Relaxed surfaces of HgZnO2 (R-3m)

Miller indices refer to the conventional cell with roughly a = 3.3 Å, c = 18.0 Å. A slab's termination, or an adsorbate's site, needn't be the most stable one. Unless it was free, the lattice is the bulk crystal's, which may come from another functional.

A (01-12) slab (6 Hg, 12 O and 6 Zn atoms), relaxed in r2SCAN:
24
Lattice="3.2069 0 0 0 6.3185 0 0 0 28.5799" pbc="T T F"
O 0 2.866 7.204
Hg 0 4.812 7.558
Zn 1.603 1.755 7.792
O 0 0.414 8.088
O 1.603 2.009 9.833
Zn 0 0.755 10.313
Hg 1.603 3.932 10.312
O 1.603 5.836 10.841
O 0 1.167 12.419
Hg 0 3.072 12.964
Zn 1.603 6.241 12.968
O 0 4.977 13.513
O 1.603 0.335 15.066
Hg 1.603 2.241 15.616
Zn 0 5.39 15.612
O 1.603 4.145 16.161
O 0 5.795 17.739
Hg 0 1.381 18.268
Zn 1.603 4.558 18.267
O 0 3.303 18.747
O 1.603 4.899 20.492
Zn 0 3.557 20.788
Hg 1.603 0.501 21.022
O 1.603 2.446 21.376

A (11-20) slab (7 Hg, 14 O and 7 Zn atoms), relaxed in r2SCAN:
28
Lattice="5.5545 0 0 1.8515 6.0411 0 0 0 23.7608" pbc="T T F"
Hg 0 0 6.961
O 5.305 1.975 7.043
O 2.101 4.066 7.043
Zn 3.703 3.021 7.338
Hg 2.777 0 8.632
Zn 0.926 3.021 8.557
O 2.663 1.969 8.699
O 4.743 4.072 8.699
Hg 0 0 10.257
O 5.513 1.986 10.264
Zn 3.703 3.021 10.327
O 1.893 4.055 10.264
Hg 2.777 0 11.88
O 2.75 1.981 11.88
Zn 0.926 3.021 11.88
O 4.656 4.06 11.88
Zn 3.703 3.021 13.433
Hg 0 0 13.504
O 5.513 1.986 13.497
O 1.893 4.055 13.497
Hg 2.777 0 15.129
O 2.663 1.969 15.062
O 4.743 4.072 15.062
Zn 0.926 3.021 15.203
Zn 3.703 3.021 16.422
O 5.305 1.975 16.718
O 2.101 4.066 16.718
Hg 0 0 16.799
